Relaxed structures from a DFT study of interstitial H in amorphous In-Ga-Zn oxide (In:Ga:Zn = 1:3:6)

They can include metastable forms and reference structures, such as a clean host or a free molecule. Learned potentials proposed many of the starting structures, and made any amorphous part.

A periodic cell (Ga21HIn7O84Zn42, charge +1), relaxed in HSE06:
155
Lattice="12.5908 0 0 0 12.5908 0 0 0 12.5908" pbc="T T T"
O 7.491 7.286 0.045
Zn 1.405 0.362 0.249
O 2.743 7.381 0.187
Zn 0.249 3.666 0.425
O 11.036 4.299 0.494
Ga 1.225 6.433 0.523
H 5.321 5.134 0.591
O 10.615 9.308 0.585
Zn 10.778 7.366 0.947
Ga 11.729 10.687 1.133
O 7.71 0.296 1.236
Ga 9.503 0.779 1.193
Zn 8.936 10.289 1.269
Ga 6.511 3.182 1.416
O 8.232 4.052 1.424
O 1.457 4.805 1.428
Zn 4.687 10.925 1.404
O 3.933 2.259 1.544
O 5.677 4.942 1.481
O 5.417 9.055 1.548
O 10.297 11.777 1.473
In 7.658 6.093 1.638
O 0.016 7.229 1.631
O 2.92 10.177 1.786
In 3.512 8.252 1.899
O 1.81 0.153 2.22
Zn 2.912 3.702 2.166
O 9.547 6.643 2.22
Zn 10.109 3.745 2.264
O 9.933 1.825 2.648
O 0.086 10.27 2.654
Zn 6.744 0.474 2.916
Zn 3.658 0.973 2.919
Ga 1.759 10.969 2.935
O 5.026 12.102 2.904
O 6.513 2.402 3.027
O 8.136 10.076 3.035
Zn 6.579 8.911 3.17
Zn 0.717 1.274 3.264
O 1.395 3.004 3.323
Zn 0.442 4.736 3.252
O 3.442 6.777 3.253
Zn 0.008 8.377 3.251
O 6.775 6.85 3.411
Zn 4.989 5.71 3.507
O 11.179 4.637 3.56
Ga 10.28 6.21 3.826
O 3.88 4.091 3.867
Ga 10.263 1.162 4.318
O 11.155 7.675 4.421
O 1.511 8.382 4.467
O 12.053 1.17 4.581
O 5.381 9.374 4.587
Ga 8.444 11.021 4.572
O 2.473 11.117 4.624
O 7.486 0.027 4.653
In 5.436 2.949 4.681
O 4.095 1.294 4.824
Ga 2.41 6.861 4.809
In 4.585 11.25 4.75
O 10.071 11.944 4.891
Zn 2.355 3.59 4.97
O 1.282 5.367 4.969
O 9.055 5.481 5.012
Ga 7.365 6.138 5.06
O 5.92 5.021 5.218
O 9.405 2.152 5.618
Zn 1.605 9.793 5.838
O 7.945 10.011 6.008
O 12.262 10.141 6.001
Ga 7.887 1.179 6.081
Zn 0.02 2.121 6.164
Zn 9.835 4.037 6.154
O 6.608 2.451 6.259
O 3.403 6.677 6.32
In 11.284 8.367 6.338
Zn 6.205 8.914 6.256
Ga 11.321 11.672 6.257
O 2 2.449 6.465
O 7.161 7.168 6.543
O 11.707 3.783 6.741
Zn 0.293 5.47 6.707
O 4.87 11.713 6.711
Zn 4.878 5.453 6.817
In 3.673 0.964 6.851
O 12.146 0.448 7.139
O 12.503 7.208 7.423
O 9.606 8.281 7.571
O 2.258 9.129 7.606
Ga 8.789 9.974 7.622
O 7.932 0.345 7.705
O 4.912 8.949 7.704
O 10.278 11.058 7.715
O 4.337 3.784 7.752
O 9.113 5.127 7.839
O 2.393 12.231 7.786
Ga 8.415 6.871 7.877
Ga 3.558 7.662 7.896
Zn 3.563 10.622 7.967
Zn 6.046 2.727 8.075
Zn 2.389 3.413 8.131
Ga 0.86 0.297 8.419
O 4.921 1.253 8.526
O 1.02 4.827 8.451
In 6.172 12.165 8.473
Zn 12.149 3.445 8.636
O 4.784 6.341 8.583
Zn 0.837 8.271 8.749
O 7.452 10.229 8.85
O 0.947 2.034 9.075
O 7.688 2.899 9.294
Zn 8.577 1.102 9.444
Ga 9.088 4.165 9.382
Zn 5.773 9.322 9.392
Ga 10.897 11.655 9.373
O 7.713 7.183 9.524
O 4.792 11.047 9.501
Zn 4.411 4.615 9.572
O 2.425 7.214 9.575
O 0.15 11.684 9.629
O 10.452 0.805 9.675
O 10.838 3.783 10.006
Ga 1.7 5.555 10.01
Zn 5.934 6.683 10.179
O 2.715 4.01 10.304
O 0.09 8.93 10.396
O 10.109 10.423 10.444
O 7.396 12.535 10.535
Zn 8.262 10.689 10.573
Zn 1.924 2.279 10.762
Ga 0.845 10.499 10.92
Zn 6.788 3.579 10.999
O 5.552 4.997 11.029
O 5.196 8.355 10.951
O 2.613 10.195 11.025
Zn 3.801 11.719 10.966
Zn 11.295 1.735 11.116
O 8.522 4.72 11.062
Zn 3.2 8.346 11.108
Zn 8.578 6.736 11.177
Zn 10.918 8.839 11.153
Zn 11.268 5.288 11.302
O 0.611 5.648 11.501
O 2.871 0.789 11.562
O 10.446 6.997 11.573
O 0.394 2.013 12.092
O 9.738 1.737 12.273
Ga 6.916 12.277 12.289
O 6.239 2.362 12.394
Zn 9.319 3.581 12.39
O 7.557 10.434 12.392
Zn 4.466 1.473 12.503
Zn 6.364 8.816 12.452
O 0.288 11.381 12.463
O 5.099 12.103 12.506

A periodic cell (Ga21HIn7O84Zn42, charge +1), relaxed in r2SCAN:
155
Lattice="12.5908 0 0 0 12.5908 0 0 0 12.5908" pbc="T T T"
O 2.732 7.404 0.168
Zn 1.406 0.36 0.254
Zn 0.237 3.62 0.504
O 11.037 4.287 0.519
Ga 1.226 6.436 0.501
O 10.616 9.299 0.606
Zn 10.777 7.354 0.981
Ga 11.751 10.682 1.133
O 7.749 0.196 1.225
Ga 9.519 0.773 1.171
Zn 8.946 10.324 1.292
O 8.226 3.984 1.442
O 1.471 4.809 1.41
Zn 4.686 10.907 1.402
Ga 6.323 3.233 1.499
O 5.446 9.03 1.539
O 10.329 11.779 1.479
O 4.057 2.335 1.578
O 0.005 7.193 1.645
O 5.712 4.957 1.795
In 7.559 5.97 1.825
O 2.931 10.151 1.767
In 3.531 8.212 1.912
O 1.861 0.167 2.212
Zn 2.929 3.732 2.181
O 9.45 6.695 2.192
Zn 10.044 3.737 2.295
O 9.951 1.808 2.638
O 0.113 10.28 2.653
Zn 6.781 0.451 2.893
Zn 3.691 0.998 2.904
Ga 1.799 10.967 2.936
O 5.041 12.12 2.851
O 8.122 10.132 3.03
O 6.554 2.349 3.071
Zn 0.388 4.757 3.199
Zn 0.013 8.388 3.225
Zn 6.575 8.962 3.213
Zn 0.726 1.246 3.265
O 1.341 3.008 3.267
O 3.414 6.719 3.254
O 11.125 4.673 3.549
Zn 4.961 5.617 3.48
O 6.806 6.998 3.525
Ga 10.216 6.251 3.807
O 3.815 4.015 3.96
Ga 10.267 1.164 4.313
O 11.126 7.714 4.365
O 1.494 8.394 4.46
O 12.064 1.135 4.593
O 5.37 9.475 4.61
Ga 8.426 11.037 4.59
O 2.496 11.143 4.626
O 7.423 0.015 4.692
In 5.442 2.916 4.699
O 4.138 1.183 4.847
Ga 2.36 6.846 4.783
In 4.628 11.396 4.78
O 1.208 5.363 4.936
O 10.05 11.961 4.913
Zn 2.251 3.579 4.973
O 9.024 5.52 5.035
Ga 7.321 6.191 5.122
O 5.905 5.019 5.218
O 9.397 2.171 5.601
Zn 1.645 9.822 5.82
O 7.952 9.988 6.006
O 12.297 10.182 5.963
Ga 7.89 1.182 6.099
Zn 9.829 4.058 6.134
Zn 12.588 2.119 6.169
O 6.589 2.435 6.32
O 3.328 6.658 6.306
In 11.325 8.397 6.292
Zn 6.188 8.941 6.258
Ga 11.336 11.694 6.255
O 1.971 2.427 6.464
O 7.142 7.194 6.628
O 11.697 3.786 6.737
Zn 0.276 5.474 6.697
Zn 4.776 5.388 6.75
O 4.896 11.741 6.785
In 3.714 1.021 6.928
O 12.143 0.467 7.168
O 12.526 7.22 7.4
O 9.661 8.287 7.562
O 2.239 9.16 7.599
Ga 8.809 9.966 7.613
O 7.984 0.335 7.72
O 4.296 3.722 7.73
O 4.893 8.942 7.71
O 10.303 11.046 7.717
O 2.424 12.263 7.842
O 9.14 5.122 7.853
Ga 8.483 6.88 7.87
Ga 3.513 7.671 7.861
Zn 3.568 10.639 7.976
Zn 6.065 2.744 8.142
Zn 2.361 3.41 8.128
Ga 0.87 0.315 8.441
O 1.019 4.835 8.443
O 4.709 6.295 8.494
In 6.208 12.179 8.51
O 4.954 1.274 8.644
Zn 12.15 3.446 8.633
Zn 0.819 8.291 8.745
O 7.464 10.215 8.841
O 0.961 2.056 9.103
O 7.715 2.875 9.322
Ga 9.116 4.134 9.389
Zn 5.769 9.349 9.387
Ga 10.913 11.651 9.378
Zn 8.614 1.093 9.468
O 7.791 7.254 9.527
O 4.805 11.05 9.527
Zn 4.42 4.589 9.568
O 2.418 7.24 9.556
O 0.167 11.67 9.627
O 10.488 0.81 9.669
Zn 5.964 6.74 9.87
O 10.867 3.759 10.026
Ga 1.696 5.579 10.002
O 2.73 4.046 10.337
O 0.09 8.909 10.414
O 10.136 10.424 10.472
O 7.433 12.496 10.544
Zn 8.283 10.638 10.562
Zn 1.942 2.318 10.794
O 5.713 5.087 10.851
O 5.204 8.303 10.903
Ga 0.857 10.486 10.919
O 2.631 10.195 11.007
Zn 3.792 11.745 10.962
Zn 11.315 1.766 11.104
Zn 6.807 3.57 11.051
O 8.565 4.706 11.073
Zn 3.202 8.343 11.09
Zn 8.583 6.675 11.155
Zn 10.921 8.828 11.18
Zn 11.257 5.266 11.352
O 0.581 5.705 11.472
O 2.885 0.812 11.589
O 10.396 6.995 11.622
O 0.403 2.007 12.107
O 9.737 1.718 12.24
H 6.441 6.331 12.197
Ga 6.923 12.22 12.285
O 6.228 2.39 12.431
Zn 9.29 3.551 12.436
Zn 6.293 8.822 12.411
O 7.567 10.329 12.377
Zn 4.487 1.482 12.506
O 7.141 6.937 12.546
O 0.307 11.377 12.461
O 5.106 12.086 12.499

A periodic cell (Ga21HIn7O84Zn42, charge +1), relaxed in HSE06:
155
Lattice="12.5908 0 0 0 12.5908 0 0 0 12.5908" pbc="T T T"
O 2.73 7.401 0.176
Zn 1.416 0.364 0.255
Zn 0.248 3.631 0.485
O 11.044 4.283 0.512
Ga 1.226 6.433 0.509
O 10.623 9.303 0.598
Zn 10.778 7.361 0.973
Ga 11.754 10.682 1.127
O 7.746 0.193 1.224
Ga 9.514 0.768 1.185
Zn 8.956 10.324 1.294
O 1.465 4.813 1.419
Zn 4.687 10.902 1.416
Ga 6.392 3.257 1.494
O 8.249 3.998 1.45
O 5.45 9.024 1.538
O 10.334 11.779 1.467
O 3.961 2.286 1.569
O 0.006 7.202 1.637
O 5.744 4.959 1.804
In 7.571 5.983 1.822
O 2.94 10.133 1.793
In 3.548 8.204 1.897
O 1.832 0.146 2.222
Zn 2.92 3.723 2.185
O 9.453 6.699 2.188
Zn 10.073 3.723 2.295
O 9.95 1.797 2.65
O 0.108 10.268 2.645
Zn 6.771 0.444 2.897
Zn 3.68 0.976 2.916
Ga 1.787 10.954 2.931
O 5.037 12.099 2.879
O 6.516 2.339 3.047
O 8.134 10.128 3.035
Zn 0.396 4.76 3.222
Zn 0.002 8.381 3.231
Zn 6.589 8.953 3.215
Zn 0.721 1.254 3.268
O 1.334 3.012 3.284
O 3.437 6.752 3.268
O 11.129 4.69 3.54
Zn 4.968 5.622 3.477
O 6.833 6.991 3.522
Ga 10.208 6.253 3.803
O 3.822 4.023 3.95
Ga 10.27 1.156 4.326
O 11.108 7.714 4.373
O 1.469 8.372 4.481
O 12.062 1.145 4.597
O 5.38 9.451 4.609
Ga 8.441 11.037 4.59
O 2.485 11.118 4.621
O 7.471 0.029 4.675
In 5.437 2.922 4.679
O 4.127 1.208 4.842
Ga 2.374 6.849 4.789
In 4.598 11.336 4.769
O 1.229 5.366 4.949
O 10.068 11.95 4.912
Zn 2.265 3.578 4.971
O 9.026 5.513 5.03
Ga 7.326 6.179 5.12
O 5.902 5.026 5.217
O 9.405 2.166 5.608
Zn 1.616 9.808 5.824
O 7.955 10.001 6.007
O 12.273 10.164 5.995
Ga 7.887 1.196 6.086
Zn 9.836 4.055 6.139
Zn 0.006 2.113 6.176
O 6.6 2.46 6.28
O 3.337 6.668 6.311
In 11.317 8.377 6.291
Zn 6.196 8.935 6.263
Ga 11.327 11.685 6.27
O 1.987 2.432 6.472
O 7.157 7.187 6.62
O 11.704 3.783 6.744
Zn 0.286 5.469 6.709
Zn 4.787 5.407 6.765
O 4.878 11.724 6.75
In 3.684 0.985 6.885
O 12.142 0.458 7.169
O 12.501 7.211 7.41
O 9.653 8.292 7.546
O 2.239 9.151 7.603
Ga 8.806 9.968 7.612
O 7.947 0.36 7.712
O 4.89 8.954 7.707
O 10.283 11.065 7.725
O 4.318 3.768 7.777
O 2.399 12.249 7.808
O 9.137 5.124 7.858
Ga 8.487 6.88 7.869
Ga 3.517 7.68 7.861
Zn 3.556 10.639 7.972
Zn 6.055 2.742 8.1
Zn 2.386 3.409 8.137
Ga 0.866 0.312 8.44
O 1.029 4.827 8.452
O 4.718 6.332 8.506
In 6.184 12.184 8.471
O 4.934 1.268 8.561
Zn 12.16 3.448 8.639
Zn 0.819 8.278 8.745
O 7.458 10.227 8.831
O 0.97 2.048 9.099
O 7.7 2.885 9.316
Ga 9.11 4.13 9.386
Zn 5.754 9.381 9.381
Ga 10.908 11.655 9.383
Zn 8.589 1.091 9.465
O 7.804 7.249 9.524
O 4.796 11.08 9.509
Zn 4.41 4.644 9.596
O 2.413 7.229 9.562
O 0.16 11.682 9.635
O 10.465 0.803 9.684
Zn 5.972 6.765 9.883
O 10.86 3.768 10.016
Ga 1.693 5.572 10.01
O 2.73 4.05 10.347
O 0.09 8.923 10.406
O 10.128 10.418 10.455
Zn 8.28 10.653 10.55
O 7.42 12.495 10.551
Zn 1.947 2.307 10.79
O 5.717 5.122 10.876
O 5.208 8.333 10.901
Ga 0.858 10.492 10.916
Zn 6.795 3.591 11.041
O 2.629 10.195 11.005
Zn 3.798 11.738 10.974
Zn 11.306 1.753 11.118
O 8.567 4.694 11.071
Zn 3.199 8.339 11.091
Zn 8.586 6.662 11.152
Zn 10.925 8.832 11.173
Zn 11.258 5.272 11.345
O 0.586 5.697 11.482
O 2.895 0.809 11.586
O 10.396 6.997 11.615
O 0.408 2.009 12.104
H 6.452 6.315 12.188
O 9.743 1.72 12.266
Ga 6.927 12.2 12.289
O 6.22 2.426 12.44
Zn 9.305 3.555 12.436
Zn 6.303 8.812 12.415
O 7.573 10.324 12.373
Zn 4.497 1.481 12.525
O 7.144 6.925 12.544
O 0.316 11.372 12.462
O 5.114 12.078 12.511

A periodic cell (Ga21HIn7O84Zn42, charge +1), relaxed in r2SCAN:
155
Lattice="12.5908 0 0 0 12.5908 0 0 0 12.5908" pbc="T T T"
O 7.552 7.3 0.102
O 2.728 7.503 0.154
Zn 1.462 0.363 0.309
Ga 1.265 6.472 0.453
O 10.677 9.261 0.647
O 11.156 4.253 0.653
Zn 0.282 3.388 0.986
Zn 10.754 7.312 1.045
Ga 11.762 10.706 1.118
O 7.708 0.283 1.229
Ga 9.493 0.789 1.177
O 1.578 4.901 1.348
Zn 8.957 10.236 1.294
Zn 4.684 10.949 1.425
O 10.296 11.772 1.406
Ga 6.489 3.337 1.52
O 8.279 4.084 1.488
O 5.418 9.078 1.508
O 3.864 2.248 1.582
O 5.73 5.004 1.777
In 7.543 6.133 1.751
O 0.023 7.042 1.772
O 2.907 10.218 1.782
In 3.509 8.281 1.905
Zn 2.942 3.787 2.078
O 1.778 0.171 2.293
O 9.468 6.7 2.3
Zn 10.05 3.776 2.402
O 9.897 1.821 2.659
O 0.095 10.294 2.659
Zn 6.726 0.488 2.886
O 1.013 3.07 2.926
O 5.003 12.153 2.888
Zn 3.598 0.975 2.954
Zn 0.29 5.182 3.001
O 8.096 10.142 3.033
Ga 1.786 10.976 3
O 6.521 2.395 3.074
Zn 6.515 8.996 3.203
Zn 0.609 1.275 3.302
O 3.422 6.796 3.263
Zn 12.526 8.434 3.268
Zn 4.923 5.635 3.422
O 6.74 7.03 3.545
O 11.125 4.711 3.656
O 3.698 4.024 3.906
Ga 10.162 6.258 3.921
Ga 10.158 1.158 4.33
O 1.492 8.48 4.426
O 11.114 7.716 4.453
O 11.952 1.045 4.628
Ga 8.354 11.03 4.608
O 7.33 0.011 4.712
In 5.368 2.952 4.671
Zn 1.993 3.63 4.71
Ga 2.315 6.91 4.745
O 5.41 9.599 4.662
O 2.525 11.181 4.674
O 1.121 5.46 4.845
O 4.137 1.21 4.88
In 4.661 11.516 4.879
O 9.951 11.973 4.964
O 8.935 5.52 5.106
Ga 7.232 6.207 5.135
O 5.809 5.019 5.21
O 9.302 2.182 5.626
Zn 1.625 9.875 5.826
O 12.276 10.226 5.929
Ga 7.803 1.165 6.126
O 7.969 9.989 6.054
Zn 12.387 2.134 6.164
O 1.711 2.453 6.161
Zn 9.744 4.067 6.199
Ga 11.312 11.735 6.246
O 3.249 6.703 6.296
Zn 6.226 8.967 6.273
O 6.463 2.409 6.381
In 11.297 8.465 6.354
Zn 4.518 5.238 6.64
Zn 0.204 5.519 6.655
O 7.108 7.192 6.661
O 11.616 3.837 6.799
O 4.987 11.95 6.901
In 3.908 1.276 7.006
O 12.142 0.465 7.207
O 3.946 3.524 7.436
O 12.588 7.286 7.366
O 9.642 8.282 7.619
O 2.251 9.301 7.62
O 4.906 9.003 7.713
Ga 8.813 9.981 7.67
O 10.337 11.03 7.745
O 7.985 0.338 7.751
Zn 2.044 3.405 7.796
Ga 3.486 7.812 7.768
O 9.152 5.123 7.915
Ga 8.46 6.867 7.896
O 2.593 12.529 7.949
Zn 3.617 10.793 8.003
Zn 6.534 2.965 8.214
Ga 0.918 0.362 8.431
O 0.992 4.886 8.442
O 4.71 6.303 8.357
Zn 12.106 3.502 8.681
In 6.255 12.279 8.694
Zn 0.855 8.285 8.768
O 5.151 1.59 8.867
H 4.102 5.766 8.879
O 7.491 10.198 8.92
O 0.952 2.122 9.085
O 8.111 2.754 9.365
Zn 5.809 9.28 9.42
Ga 11.049 11.546 9.406
Zn 8.828 0.974 9.479
Zn 4.313 3.291 9.49
Ga 9.243 4.204 9.5
O 2.518 7.219 9.468
O 7.757 7.134 9.562
O 4.864 11.057 9.586
O 0.315 11.592 9.555
O 5.921 4.38 9.688
O 10.665 0.696 9.788
Zn 6.021 6.369 9.883
Ga 1.809 5.54 9.975
O 10.952 3.794 10.163
O 2.816 4.018 10.42
O 0.169 8.896 10.444
O 10.214 10.331 10.476
Zn 8.365 10.595 10.621
O 7.512 12.5 10.579
O 5.27 8.06 10.827
Zn 1.843 2.357 10.852
Ga 0.947 10.471 10.94
Zn 6.951 3.434 11.012
Zn 3.294 8.31 11.048
O 2.719 10.165 11.026
Zn 3.805 11.763 11.003
O 8.52 4.725 11.143
Zn 11.355 1.743 11.23
Zn 8.62 6.736 11.246
Zn 11.005 8.745 11.223
O 0.683 5.841 11.391
Zn 11.444 5.224 11.506
O 2.892 0.837 11.573
O 10.502 6.923 11.672
O 0.427 1.999 12.223
O 9.73 1.783 12.277
Ga 6.947 12.172 12.308
Zn 6.323 8.701 12.398
O 7.567 10.345 12.395
O 6.173 2.541 12.465
Zn 9.39 3.646 12.504
O 0.346 11.38 12.451
O 5.124 12.134 12.518
Zn 4.499 1.507 12.553

A periodic cell (Ga21HIn7O84Zn42, charge +1), relaxed in HSE06:
155
Lattice="12.5908 0 0 0 12.5908 0 0 0 12.5908" pbc="T T T"
O 7.526 7.261 0.096
O 2.728 7.502 0.16
Zn 1.471 0.364 0.311
Ga 1.268 6.471 0.453
O 11.159 4.25 0.647
O 10.69 9.265 0.65
Zn 0.294 3.398 0.966
Zn 10.755 7.314 1.043
Ga 11.769 10.707 1.117
O 7.708 0.267 1.229
Ga 9.487 0.783 1.187
O 1.585 4.904 1.339
Zn 8.969 10.245 1.303
O 10.309 11.776 1.398
Ga 6.499 3.35 1.52
O 8.282 4.088 1.498
O 5.423 9.074 1.514
Zn 4.69 10.947 1.451
O 3.811 2.224 1.572
O 5.74 5.009 1.784
In 7.545 6.131 1.757
O 0.027 7.043 1.765
O 2.919 10.203 1.808
In 3.525 8.276 1.89
Zn 2.947 3.789 2.081
O 1.77 0.161 2.303
O 9.461 6.706 2.295
Zn 10.058 3.76 2.405
O 9.876 1.809 2.672
O 0.1 10.29 2.654
Zn 6.728 0.492 2.894
O 1.012 3.084 2.919
O 5.004 12.15 2.914
Zn 3.601 0.971 2.965
Zn 0.292 5.18 3.001
O 8.113 10.137 3.046
Ga 1.784 10.972 3
O 6.483 2.396 3.062
Zn 6.525 8.994 3.212
Zn 0.607 1.29 3.29
O 3.437 6.824 3.269
Zn 12.521 8.431 3.269
Zn 4.928 5.643 3.426
O 6.756 7.024 3.548
O 11.12 4.726 3.642
O 3.71 4.027 3.903
Ga 10.151 6.261 3.911
Ga 10.156 1.148 4.339
O 11.096 7.717 4.45
O 1.471 8.467 4.442
O 11.946 1.074 4.608
Ga 8.37 11.031 4.614
O 7.381 0.027 4.7
In 5.369 2.958 4.673
Zn 1.998 3.637 4.7
Ga 2.321 6.913 4.742
O 5.427 9.614 4.667
O 2.521 11.165 4.675
O 1.131 5.467 4.842
O 4.141 1.224 4.893
In 4.637 11.5 4.884
O 9.974 11.961 4.967
O 8.935 5.517 5.099
Ga 7.234 6.2 5.136
O 5.808 5.022 5.213
O 9.312 2.174 5.634
Zn 1.601 9.867 5.827
O 12.253 10.204 5.968
Ga 7.806 1.174 6.123
O 1.699 2.466 6.149
O 7.979 10.002 6.062
Zn 12.384 2.129 6.157
Zn 9.743 4.066 6.202
O 3.255 6.713 6.29
In 11.288 8.437 6.347
Zn 6.236 8.972 6.277
Ga 11.298 11.715 6.271
O 6.483 2.431 6.362
Zn 4.511 5.239 6.644
Zn 0.207 5.512 6.655
O 7.126 7.194 6.653
O 11.615 3.837 6.801
O 4.981 11.953 6.887
In 3.911 1.272 7.002
O 12.146 0.451 7.193
O 3.934 3.516 7.427
O 12.567 7.276 7.37
O 9.641 8.282 7.608
O 2.255 9.299 7.619
O 4.905 9.007 7.708
Ga 8.815 9.976 7.676
O 7.96 0.358 7.753
Zn 2.033 3.391 7.793
Ga 3.489 7.82 7.757
O 10.317 11.045 7.767
O 9.147 5.122 7.92
Ga 8.464 6.865 7.897
O 2.586 12.54 7.929
Zn 3.613 10.803 8.001
Zn 6.544 2.947 8.21
Ga 0.914 0.361 8.42
O 0.993 4.882 8.442
O 4.703 6.31 8.355
Zn 12.104 3.509 8.683
In 6.245 12.289 8.687
O 5.149 1.59 8.841
Zn 0.859 8.276 8.76
H 4.08 5.807 8.884
O 7.495 10.194 8.921
O 0.946 2.114 9.078
O 8.112 2.756 9.368
Zn 5.798 9.299 9.413
Ga 11.049 11.549 9.419
Zn 8.817 0.972 9.482
Zn 4.317 3.319 9.462
Ga 9.238 4.204 9.502
O 2.521 7.205 9.462
O 7.765 7.119 9.56
O 4.863 11.077 9.575
O 0.312 11.604 9.558
O 5.922 4.384 9.68
O 10.654 0.692 9.799
Zn 6.019 6.378 9.874
Ga 1.806 5.529 9.974
O 10.946 3.809 10.156
O 2.808 4.009 10.406
O 0.171 8.909 10.431
O 10.215 10.332 10.479
Zn 8.367 10.6 10.618
O 7.501 12.493 10.582
Zn 1.846 2.338 10.843
O 5.271 8.075 10.822
Ga 0.951 10.475 10.934
Zn 6.942 3.445 11.008
Zn 3.291 8.303 11.045
O 2.718 10.163 11.02
Zn 3.813 11.752 11.017
O 8.522 4.714 11.146
Zn 11.346 1.734 11.244
Zn 11.017 8.75 11.225
Zn 8.619 6.723 11.252
O 0.69 5.845 11.39
Zn 11.446 5.233 11.5
O 2.901 0.83 11.573
O 10.499 6.929 11.671
O 0.431 1.994 12.22
O 9.733 1.783 12.298
Ga 6.95 12.155 12.311
Zn 6.33 8.69 12.405
O 7.576 10.339 12.395
O 6.166 2.561 12.472
Zn 9.394 3.648 12.511
O 0.357 11.371 12.453
O 5.131 12.123 12.53
Zn 4.506 1.501 12.568

A periodic cell (Ga21HIn7O84Zn42, charge -1), relaxed in r2SCAN:
155
Lattice="12.5908 0 0 0 12.5908 0 0 0 12.5908" pbc="T T T"
O 7.65 7.393 0.111
O 2.71 7.446 0.181
Zn 1.452 0.391 0.317
Zn 0.258 3.627 0.527
O 11.086 4.372 0.548
Ga 1.243 6.429 0.529
O 10.605 9.29 0.6
Zn 10.742 7.313 0.933
Ga 9.535 0.823 1.131
Ga 11.73 10.697 1.108
O 7.713 0.4 1.188
Zn 8.929 10.267 1.25
O 8.292 4.047 1.424
Zn 4.668 10.966 1.434
O 10.278 11.785 1.389
O 3.649 2.206 1.51
Ga 6.497 3.366 1.532
O 1.401 4.84 1.524
O 5.412 9.096 1.492
O 12.586 7.265 1.578
In 7.612 6.155 1.716
O 5.819 5.067 1.777
O 2.91 10.201 1.803
In 3.519 8.265 1.904
Zn 2.887 3.758 2.223
O 9.57 6.592 2.242
O 1.773 0.134 2.266
Zn 10.081 3.79 2.292
O 9.937 1.835 2.637
O 0.054 10.292 2.654
Zn 6.754 0.553 2.897
O 5.029 12.177 2.889
Zn 3.667 1.056 2.985
O 8.081 10.247 2.997
Ga 1.747 10.961 2.981
O 6.349 2.427 3.082
O 3.422 6.712 3.179
Zn 12.567 8.391 3.198
Zn 6.537 9.06 3.175
Zn 0.708 1.262 3.307
Zn 0.388 4.708 3.307
O 1.351 3.002 3.423
Zn 4.963 5.598 3.419
O 6.905 7.144 3.481
O 11.13 4.604 3.662
Ga 10.269 6.22 3.875
O 3.809 4.027 3.951
Ga 10.235 1.2 4.322
O 1.537 8.441 4.347
O 11.186 7.682 4.429
O 12.028 1.151 4.625
O 5.358 9.583 4.604
Ga 8.379 11.111 4.583
O 7.422 0.12 4.699
Ga 2.37 6.873 4.704
O 2.455 11.162 4.671
In 4.581 11.49 4.837
O 4.096 1.212 4.912
In 5.404 2.987 4.894
O 10.031 11.982 4.896
O 1.239 5.4 4.982
Zn 2.316 3.57 5.091
O 5.945 5.111 5.117
O 9.037 5.581 5.099
Ga 7.347 6.29 5.051
O 9.405 2.189 5.644
Zn 1.631 9.779 5.811
O 12.283 10.17 5.903
O 7.934 10.011 5.973
Ga 7.878 1.236 6.177
Zn 12.558 2.137 6.204
Zn 9.8 4.078 6.182
O 3.403 6.829 6.175
Zn 6.153 8.979 6.237
Ga 11.335 11.693 6.216
In 11.261 8.434 6.345
O 6.678 2.554 6.458
O 1.873 2.488 6.64
O 7.092 7.219 6.606
Zn 0.249 5.521 6.698
Zn 4.818 5.506 6.668
O 11.685 3.83 6.762
O 4.845 11.844 6.85
In 3.689 1.166 7.027
O 4.286 3.604 6.997
O 12.156 0.431 7.154
O 12.506 7.268 7.423
O 9.578 8.286 7.573
O 2.224 9.207 7.615
Ga 8.75 9.994 7.604
O 7.993 0.203 7.689
O 4.883 9.008 7.707
O 10.324 10.967 7.669
Ga 3.512 7.723 7.812
O 9.157 5.146 7.864
Ga 8.413 6.863 7.867
Zn 2.685 3.764 8.036
Zn 3.562 10.704 8.017
O 2.464 12.395 8.048
Zn 5.906 3.087 8.258
O 1.083 4.88 8.4
O 4.539 6.268 8.393
Ga 0.805 0.296 8.505
Zn 12.253 3.474 8.619
In 6.168 12.28 8.58
O 4.993 1.431 8.697
Zn 0.822 8.295 8.787
O 7.436 10.192 8.86
O 7.982 2.76 9.284
Zn 8.713 0.988 9.393
O 0.556 1.905 9.393
Ga 9.197 4.149 9.399
Zn 5.778 9.261 9.411
Ga 10.937 11.484 9.365
O 7.641 7.093 9.508
O 0.189 11.471 9.549
O 2.403 7.263 9.572
O 4.848 11.03 9.576
O 10.52 0.613 9.738
Zn 5.848 6.386 9.732
O 5.756 4.36 9.905
O 10.943 3.82 10.025
Ga 1.803 5.559 9.974
O 2.77 3.905 10.086
O 10.071 10.269 10.393
O 0.116 8.851 10.493
Zn 8.244 10.639 10.575
O 7.423 12.532 10.554
Zn 1.91 2.262 10.747
Zn 7.006 3.293 10.942
O 5.235 8.096 10.859
Zn 11.45 1.724 11.004
O 2.672 10.16 11.04
Ga 0.894 10.437 10.963
Zn 3.79 11.746 10.967
O 8.516 4.696 11.066
Zn 3.258 8.303 11.087
Zn 4.365 4.371 11.177
Zn 8.519 6.696 11.174
Zn 10.918 8.766 11.186
Zn 11.367 5.284 11.32
O 0.722 5.592 11.488
O 2.879 0.785 11.555
O 10.43 6.935 11.557
O 9.877 1.789 12.231
O 0.457 2.01 12.2
Ga 6.921 12.223 12.306
Zn 9.395 3.618 12.405
Zn 6.318 8.708 12.39
O 7.526 10.398 12.387
O 6.096 2.595 12.463
H 3.85 4.83 12.537
O 0.318 11.389 12.454
O 5.101 12.147 12.528
Zn 4.461 1.49 12.565
